Relaxed crystal structures

ZnInSbTe (Pmn21), relaxed in r2SCAN+rVV10:
{"group": "Pmn2_1", "cell": {"a": 4.473, "b": 8.93, "c": 6.282}, "sites": [["In", "2a", 0, 0.1216, 0], ["Sb", "2a", 0, 0.857, 0.7624], ["Te", "2a", 0, 0.3869, 0.7423], ["Zn", "2a", 0, 0.6206, 1.0058]]}

CdZn3Ga4Sb4Te4 (Cm), relaxed in r2SCAN+rVV10:
{"group": "Cm", "cell": {"a": 17.427, "b": 8.661, "c": 6.161, "beta": 90.05}, "sites": [["Ga", "2a", 0.0576, 0, 0.0023], ["Ga", "2a", 0.5572, 0, 0.002], ["Ga", "4b", 0.4431, 0.2549, 0.5023], ["Sb", "2a", 0.4401, 0, 0.7349], ["Sb", "2a", 0.9348, 0, 0.7559], ["Sb", "4b", 0.064, 0.25, 0.2461], ["Te", "2a", 0.1814, 0, 0.7474], ["Te", "2a", 0.6874, 0, 0.7694], ["Te", "4b", 0.3109, 0.2602, 0.2776], ["Cd", "2a", 0.315, 0, 0.0061], ["Zn", "2a", 0.8148, 0, 0.0107], ["Zn", "4b", 0.1817, 0.2556, 0.5086]]}

ZnGaSbTe (Pmm2), no spin, relaxed in r2SCAN+rVV10:
{"group": "Pmm2", "cell": {"a": 4.305, "b": 12.953, "c": 6.092}, "sites": [["Ga", "1a", 0, 0, 0], ["Sb", "1c", 0.5, 0, 0.2518], ["Ga", "2h", 0.5, 0.1616, 0.5172], ["Sb", "2g", 0, 0.1697, 0.7639], ["Zn", "2g", 0, 0.33, 0.019], ["Te", "2h", 0.5, 0.335, 0.2739], ["Zn", "1d", 0.5, 0.5, 0.5326], ["Te", "1b", 0, 0.5, 0.7807]]}

ZnGaSbTe (Pmn21), no spin, relaxed in r2SCAN+rVV10:
{"group": "Pmn2_1", "cell": {"a": 4.305, "b": 17.255, "c": 6.096}, "sites": [["Ga", "2a", 0, 0.0625, 0], ["Ga", "2a", 0, 0.816, 0.0145], ["Zn", "2a", 0, 0.3105, 0.016], ["Zn", "2a", 0, 0.5627, 0.0285], ["Sb", "2a", 0, 0.1897, 0.7615], ["Sb", "2a", 0, 0.9372, 0.7511], ["Te", "2a", 0, 0.4385, 0.7772], ["Te", "2a", 0, 0.6862, 0.7711]]}

Zn4In3GaAs4Te4 (Cm), relaxed in r2SCAN+rVV10:
{"group": "Cm", "cell": {"a": 17.066, "b": 8.501, "c": 6.033, "beta": 90.16}, "sites": [["Ga", "2a", 0.0554, 0, 0.005], ["In", "2a", 0.5557, 0, 0.0019], ["In", "4b", 0.4469, 0.2547, 0.5039], ["As", "2a", 0.4332, 0, 0.7424], ["As", "2a", 0.9393, 0, 0.7655], ["As", "4b", 0.0666, 0.2385, 0.2344], ["Te", "2a", 0.1842, 0, 0.7442], ["Te", "2a", 0.6901, 0, 0.7216], ["Te", "4b", 0.3099, 0.2498, 0.2326], ["Zn", "2a", 0.3177, 0, 0.9735], ["Zn", "2a", 0.8183, 0, 0.9747], ["Zn", "4b", 0.1804, 0.2442, 0.473]]}

HgZn3Ga4Sb4Te4 (Cm), no spin, relaxed in r2SCAN+rVV10:
{"group": "Cm", "cell": {"a": 17.427, "b": 8.659, "c": 6.16, "beta": 90.14}, "sites": [["Ga", "2a", 0.0576, 0, 0.0023], ["Ga", "2a", 0.5574, 0, 0.006], ["Ga", "4b", 0.4408, 0.2579, 0.5009], ["Sb", "2a", 0.4429, 0, 0.7286], ["Sb", "2a", 0.9335, 0, 0.7597], ["Sb", "4b", 0.0626, 0.249, 0.2483], ["Te", "2a", 0.1816, 0, 0.752], ["Te", "2a", 0.6868, 0, 0.7711], ["Te", "4b", 0.3088, 0.2589, 0.2788], ["Hg", "2a", 0.3213, 0, -0.0012], ["Zn", "2a", 0.8137, 0, 0.0149], ["Zn", "4b", 0.1802, 0.254, 0.5122]]}

ZnInAsTe (Cc), no spin, relaxed in r2SCAN+rVV10:
{"group": "Cc", "cell": {"a": 8.612, "b": 8.607, "c": 7.454, "beta": 125.47}, "sites": [["In", "4a", 0.985, 0.104, 0], ["Zn", "4a", 0.5233, 0.1417, -0.0004], ["As", "4a", 0.8681, 0.1407, 0.2497], ["Te", "4a", 0.3914, 0.1166, 0.2497]]}

ZnInAsTe (Cc), relaxed in r2SCAN+rVV10:
{"group": "Cc", "cell": {"a": 8.611, "b": 8.606, "c": 7.454, "beta": 125.47}, "sites": [["In", "4a", 0.985, 0.1039, 0], ["Zn", "4a", 0.5232, 0.1416, -0.0007], ["As", "4a", 0.8679, 0.1407, 0.2496], ["Te", "4a", 0.3914, 0.1168, 0.2496]]}

Zn4In3GaAs4Te4 (P1), relaxed in r2SCAN+rVV10:
{"group": "P1", "cell": {"a": 12.07, "b": 6.034, "c": 7.38, "alpha": 114.03, "beta": 114.31, "gamma": 89.97}, "sites": [["Ga", "1a", 0.997, 0.036, 0], ["In", "1a", 0.4972, 0.035, -0.0003], ["In", "1a", 0.1389, 0.7404, 0.4931], ["In", "1a", 0.6474, 0.7455, 0.5064], ["Zn", "1a", 0.2413, 0.4567, -0.0036], ["Zn", "1a", 0.7517, 0.4608, 0.0018], ["Zn", "1a", 0.3503, 0.2372, 0.4917], ["Zn", "1a", 0.8596, 0.2465, 0.5068], ["As", "1a", 0.1869, 0.3491, 0.2363], ["As", "1a", 0.7015, 0.3661, 0.2519], ["As", "1a", 0.3057, 0.1457, 0.7469], ["As", "1a", 0.82, 0.1438, 0.7628], ["Te", "1a", 0.4258, 0.8622, 0.2509], ["Te", "1a", 0.9272, 0.88, 0.2386], ["Te", "1a", 0.5573, 0.5935, 0.747], ["Te", "1a", 0.0563, 0.624, 0.7608]]}

Zn6In5GaAs6Te6 (P1), relaxed in r2SCAN+rVV10:
{"group": "P1", "cell": {"a": 11.302, "b": 6.051, "c": 11.319, "alpha": 105.46, "beta": 106.75, "gamma": 105.43}, "sites": [["Ga", "1a", 0.9982, 0.0343, 0.002], ["In", "1a", 0.3316, 0.0374, 0.6711], ["In", "1a", 0.6644, 0.0336, 0.3326], ["In", "1a", 0.2569, 0.7371, 0.2343], ["In", "1a", 0.6007, 0.7456, 0.9063], ["In", "1a", 0.9285, 0.7456, 0.573], ["Zn", "1a", 0.1605, 0.4572, 0.8363], ["Zn", "1a", 0.498, 0.4565, 0.5023], ["Zn", "1a", 0.834, 0.4612, 0.167], ["Zn", "1a", 0.3967, 0.2362, 0.0943], ["Zn", "1a", 0.7425, 0.2455, 0.7675], ["Zn", "1a", 0.07, 0.243, 0.4273], ["As", "1a", 0.2027, 0.3463, 0.031], ["As", "1a", 0.5519, 0.3639, 0.7024], ["As", "1a", 0.8831, 0.3695, 0.3673], ["As", "1a", 0.4528, 0.1421, 0.2929], ["As", "1a", 0.8018, 0.1431, 0.9641], ["As", "1a", 0.1211, 0.15, 0.6269], ["Te", "1a", 0.3682, 0.8619, 0.8843], ["Te", "1a", 0.6998, 0.8695, 0.5498], ["Te", "1a", 0.0304, 0.8759, 0.2068], ["Te", "1a", 0.6197, 0.5917, 0.1257], ["Te", "1a", 0.9584, 0.6215, 0.8035], ["Te", "1a", 0.2893, 0.6023, 0.4612]]}

Zn6In5GaAs6Te6 (Pm), relaxed in r2SCAN+rVV10:
{"group": "Pm", "cell": {"a": 8.558, "b": 12.803, "c": 6.048, "beta": 90.11}, "sites": [["Ga", "1a", 0.1106, 0, 0.0058], ["In", "2c", 0.111, 0.331, 0.004], ["In", "2c", 0.8942, 0.1632, 0.5055], ["In", "1b", 0.8885, 0.5, 0.5031], ["As", "1a", 0.8782, 0, 0.7661], ["As", "2c", 0.8665, 0.3319, 0.746], ["As", "2c", 0.1331, 0.1577, 0.2357], ["As", "1b", 0.1339, 0.5, 0.2474], ["Te", "1a", 0.3704, 0, 0.7459], ["Te", "2c", 0.3789, 0.3314, 0.7248], ["Te", "2c", 0.6199, 0.1652, 0.2359], ["Te", "1b", 0.6197, 0.5, 0.2233], ["Zn", "1a", 0.6372, 0, 0.9775], ["Zn", "2c", 0.6347, 0.3305, 0.9734], ["Zn", "2c", 0.3603, 0.162, 0.4743], ["Zn", "1b", 0.3662, 0.5, 0.4735]]}

Zn6In5GaAs6Te6 (Pmm2), relaxed in r2SCAN+rVV10:
{"group": "Pmm2", "cell": {"a": 8.543, "b": 12.822, "c": 6.046}, "sites": [["Ga", "1a", 0, 0, -0.0122], ["In", "1c", 0.5, 0, -0.0138], ["As", "2e", 0.2385, 0, 0.2228], ["In", "4i", 0.2454, 0.1563, 0.5023], ["As", "2g", 0, 0.1614, 0.7628], ["As", "2h", 0.5, 0.1689, 0.7413], ["Zn", "2g", 0, 0.3239, 0.9698], ["Zn", "2h", 0.5, 0.3244, 0.968], ["Te", "4i", 0.2497, 0.3354, 0.2262], ["Zn", "2f", 0.2503, 0.5, 0.4848], ["Te", "1b", 0, 0.5, 0.7349], ["Te", "1d", 0.5, 0.5, 0.736]]}
